Relaxed structures from a DFT study of an adatom of O on free-standing monolayer antimonene (buckled honeycomb)

They can include metastable forms and reference structures, such as a clean host or a free molecule. Learned potentials proposed many of the starting structures, and made any amorphous part.

A slab (OSb72, charge -2), relaxed in r2SCAN+rVV10:
73
Lattice="24.4254 0 0 -12.2127 21.153 0 0 0 18" pbc="T T F"
Sb 4.054 0.031 7.534
Sb 20.366 0.034 7.533
Sb -0.002 0.014 7.727
Sb 8.121 0.055 7.744
Sb 16.297 0.056 7.743
Sb -0.005 6.987 7.729
Sb -2.054 10.546 7.703
Sb 2.042 10.547 7.702
Sb -4.093 14.09 7.701
Sb -0.005 14.106 7.664
Sb 4.083 14.091 7.7
Sb -6.153 17.638 7.675
Sb 6.146 17.639 7.672
Sb 10.18 17.626 7.667
Sb 14.238 17.625 7.669
Sb -2.052 17.651 7.689
Sb 2.045 17.652 7.689
Sb 12.21 0.037 7.804
Sb 2.002 3.471 7.829
Sb 6.094 3.537 7.796
Sb 18.322 3.537 7.794
Sb 22.418 3.47 7.828
Sb 4.068 7.021 7.796
Sb 20.347 7.021 7.796
Sb 6.115 10.554 7.802
Sb 18.299 10.553 7.804
Sb 8.136 14.084 7.761
Sb 12.208 14.085 7.793
Sb 16.28 14.084 7.763
Sb 10.18 3.523 7.899
Sb 14.237 3.523 7.9
Sb 8.149 7.034 7.894
Sb 12.208 7.04 7.942
Sb 16.267 7.033 7.897
Sb 10.179 10.554 7.882
Sb 14.236 10.554 7.884
Sb -8.178 18.917 9.217
Sb 8.171 18.919 9.214
Sb 5.977 1.118 9.289
Sb 18.442 1.118 9.287
Sb -2.003 8.215 9.34
Sb 1.992 8.215 9.34
Sb -4.049 11.759 9.34
Sb -0.006 11.754 9.277
Sb 4.038 11.759 9.338
Sb -6.094 15.296 9.327
Sb -2.04 15.283 9.279
Sb 2.031 15.283 9.278
Sb 6.086 15.298 9.324
Sb 10.156 15.32 9.345
Sb 14.259 15.319 9.347
Sb -4.113 18.811 9.287
Sb -0.004 18.78 9.325
Sb 4.107 18.811 9.286
Sb 12.209 18.795 9.285
Sb 10.157 1.131 9.445
Sb 14.261 1.131 9.446
Sb 4.042 4.673 9.412
Sb 20.376 4.671 9.409
Sb 6.067 8.221 9.44
Sb 18.349 8.22 9.442
Sb 8.116 11.773 9.428
Sb 16.298 11.772 9.431
Sb -0.004 4.657 9.47
Sb 8.102 4.663 9.481
Sb 12.208 4.678 9.538
Sb 16.316 4.662 9.482
Sb 10.158 8.226 9.53
Sb 14.257 8.226 9.531
Sb 12.207 11.779 9.47
Sb 1.727 1.267 9.627
Sb 22.698 1.267 9.628
O -0.001 2.047 10.467

A slab (OSb72, charge -2, net moment 2 μB), relaxed in r2SCAN+rVV10:
73
Lattice="24.4254 0 0 -12.2127 21.153 0 0 0 18" pbc="T T F"
Sb 4.018 0.019 7.52
Sb 20.408 0.019 7.519
Sb -2.055 10.575 7.515
Sb 2.055 10.575 7.515
Sb 0 14.156 7.495
Sb -6.147 17.638 7.543
Sb -2.03 17.643 7.521
Sb 2.029 17.643 7.521
Sb 6.147 17.637 7.543
Sb 8.091 0.044 7.575
Sb 12.213 0.026 7.59
Sb 16.335 0.045 7.575
Sb 0 7.028 7.576
Sb 6.115 10.554 7.65
Sb 18.31 10.554 7.649
Sb -4.093 14.111 7.562
Sb 4.092 14.111 7.562
Sb 8.155 14.089 7.647
Sb 16.27 14.089 7.648
Sb 10.216 17.599 7.63
Sb 14.208 17.599 7.63
Sb 10.166 3.538 7.682
Sb 14.259 3.538 7.682
Sb 6.075 3.569 7.682
Sb 18.351 3.569 7.682
Sb 4.093 7.008 7.666
Sb 8.109 7.024 7.699
Sb 12.213 7.044 7.675
Sb 16.316 7.024 7.699
Sb 20.332 7.008 7.666
Sb 10.177 10.564 7.661
Sb 14.248 10.564 7.661
Sb 12.213 14.123 7.673
Sb 12.211 21.149 7.711
Sb -1.994 3.48 7.805
Sb 1.993 3.48 7.804
Sb 0 11.755 9.092
Sb -2.02 15.303 9.135
Sb 2.02 15.303 9.135
Sb -4.11 18.823 9.138
Sb 4.109 18.823 9.137
Sb 6.001 1.129 9.197
Sb 10.159 1.147 9.225
Sb 14.267 1.147 9.225
Sb 18.426 1.129 9.197
Sb -1.992 8.27 9.179
Sb 1.992 8.27 9.179
Sb -4.041 11.768 9.18
Sb 4.041 11.768 9.18
Sb -6.096 15.304 9.197
Sb 6.096 15.304 9.197
Sb 0 18.787 9.154
Sb -8.144 18.877 9.159
Sb 8.143 18.877 9.159
Sb 4.068 4.709 9.34
Sb 8.117 4.686 9.316
Sb 12.213 4.695 9.294
Sb 16.308 4.686 9.316
Sb 20.357 4.71 9.341
Sb 6.083 8.216 9.297
Sb 10.192 8.231 9.288
Sb 14.233 8.231 9.288
Sb 18.342 8.216 9.296
Sb 8.136 11.746 9.267
Sb 12.212 11.727 9.274
Sb 16.289 11.746 9.266
Sb 10.174 15.285 9.279
Sb 14.251 15.285 9.279
Sb 12.212 18.771 9.278
Sb 0 4.782 9.362
Sb 1.725 1.277 9.627
Sb 22.698 1.279 9.629
O 0 1.917 10.505

A slab (OSb72, charge -2), relaxed in HSE06:
73
Lattice="24.4802 0 0 -12.2401 21.2005 0 0 0 18" pbc="T T F"
Sb 4.071 14.138 7.449
Sb 10.201 3.504 7.515
Sb 8.171 7.122 7.549
Sb 6.16 10.587 7.505
Sb 12.265 7.077 7.591
Sb 1.995 10.552 7.581
Sb 10.213 10.599 7.572
Sb -0.052 14.126 7.561
Sb 8.201 14.156 7.602
Sb 2.022 17.74 7.603
Sb 0.052 21.166 7.636
Sb 16.295 0.007 7.747
Sb 6.066 3.494 7.745
Sb 14.332 3.507 7.671
Sb 4.074 7.067 7.698
Sb 14.319 10.619 7.663
Sb 6.151 17.715 7.736
Sb -4.17 21.176 7.741
Sb 16.387 7.071 7.784
Sb -6.069 10.546 7.842
Sb -2.09 10.515 7.811
Sb -4.129 14.129 7.832
Sb 12.293 14.21 7.766
Sb -2.109 17.685 7.753
Sb 18.444 3.524 7.857
Sb -8.154 14.168 7.861
Sb -0.023 6.939 8.021
Sb -4.049 7.079 7.969
Sb 8.207 21.198 8.016
Sb -6.271 17.738 8.15
Sb 10.273 17.751 8.097
Sb -1.957 3.415 8.228
Sb 2.092 3.415 8.381
Sb -10.228 17.827 8.416
Sb -8.419 21.188 8.494
Sb -12.178 21.158 8.899
Sb 8.209 4.694 9.149
Sb 4.065 11.812 9.071
Sb 8.157 11.762 9.148
Sb 2.049 15.26 9.096
Sb 10.161 1.215 9.189
Sb 12.213 4.696 9.153
Sb 6.169 8.302 9.177
Sb 10.202 8.257 9.169
Sb 0.064 11.83 9.226
Sb 12.26 11.785 9.236
Sb 6.074 15.247 9.153
Sb 14.241 1.172 9.308
Sb 16.308 4.694 9.348
Sb 2.102 8.305 9.338
Sb 14.254 8.252 9.254
Sb -1.988 15.297 9.301
Sb 4.029 18.825 9.29
Sb 0.014 18.851 9.269
Sb -4.061 11.764 9.436
Sb 16.281 11.77 9.366
Sb 10.161 15.212 9.377
Sb 18.319 1.187 9.46
Sb 6.337 1.315 9.536
Sb 4.268 4.873 9.487
Sb 18.347 8.243 9.496
Sb -6.116 15.249 9.536
Sb 8.062 18.801 9.544
Sb -4.033 18.904 9.464
Sb 20.379 4.674 9.591
Sb -2.026 8.278 9.557
Sb 14.279 15.16 9.558
Sb 0.018 4.731 9.832
Sb 22.117 1.203 9.959
Sb -8.126 18.829 10.039
Sb 12.115 18.606 10.103
Sb 2.642 1.588 10.515
O 0.862 0.751 10.551

A slab (OSb72), relaxed in rev-vdW-DF2:
73
Lattice="24.5874 0 0 -12.2937 21.2933 0 0 0 18" pbc="T T F"
Sb 8.162 0.019 7.537
Sb 14.346 3.549 7.544
Sb 10.198 3.569 7.54
Sb 12.254 7.12 7.537
Sb 16.393 7.094 7.543
Sb -6.139 10.638 7.492
Sb 14.302 10.677 7.536
Sb -4.072 14.179 7.483
Sb 16.359 14.215 7.533
Sb -2.022 17.731 7.484
Sb 0.011 21.291 7.494
Sb 0.053 14.165 7.643
Sb -6.184 17.766 7.573
Sb -4.071 7.079 7.742
Sb 8.142 7.113 7.713
Sb -1.993 10.585 7.68
Sb 10.204 10.685 7.709
Sb 2.13 17.727 7.68
Sb 4.127 21.279 7.742
Sb 18.477 3.528 7.847
Sb 6.062 3.565 7.818
Sb 2.064 10.597 7.847
Sb 6.136 10.652 7.834
Sb 4.148 14.207 7.845
Sb 12.237 14.261 7.811
Sb 4.037 0.013 7.938
Sb 4.055 7.068 7.945
Sb 8.199 14.247 7.94
Sb 14.301 17.791 7.935
Sb 0.015 6.962 8.063
Sb 6.272 17.799 8.06
Sb 1.987 3.468 8.29
Sb 10.284 17.839 8.286
Sb 20.557 0.045 8.356
Sb 22.534 3.468 8.357
Sb 24.57 0.011 8.844
Sb 10.255 1.173 9.135
Sb 16.405 11.826 9.131
Sb -6.12 15.348 9.134
Sb -4.059 18.918 9.136
Sb 14.27 1.203 9.211
Sb 12.276 4.738 9.153
Sb 14.329 8.294 9.151
Sb 18.387 8.334 9.209
Sb -4.122 11.839 9.16
Sb -2.067 15.388 9.157
Sb -0.02 18.943 9.162
Sb 8.238 4.719 9.309
Sb 16.304 4.782 9.256
Sb 10.266 8.269 9.274
Sb 12.326 11.8 9.304
Sb 6.252 1.147 9.37
Sb -0.033 11.856 9.362
Sb 14.425 15.304 9.365
Sb 2.01 15.394 9.361
Sb -8.081 18.86 9.442
Sb -2.114 8.319 9.456
Sb 6.179 8.281 9.466
Sb 4.093 11.833 9.48
Sb 8.213 11.802 9.463
Sb 4.033 18.965 9.454
Sb 18.235 1.239 9.582
Sb 4.176 4.75 9.65
Sb 20.337 4.882 9.583
Sb 2.051 8.307 9.599
Sb 10.268 15.301 9.644
Sb 6.126 15.363 9.595
Sb -0.01 4.761 9.934
Sb 8.165 18.92 9.93
Sb 2.349 1.149 9.975
Sb 12.473 18.684 9.972
Sb 21.867 1.57 10.434
O 23.595 0.572 10.517
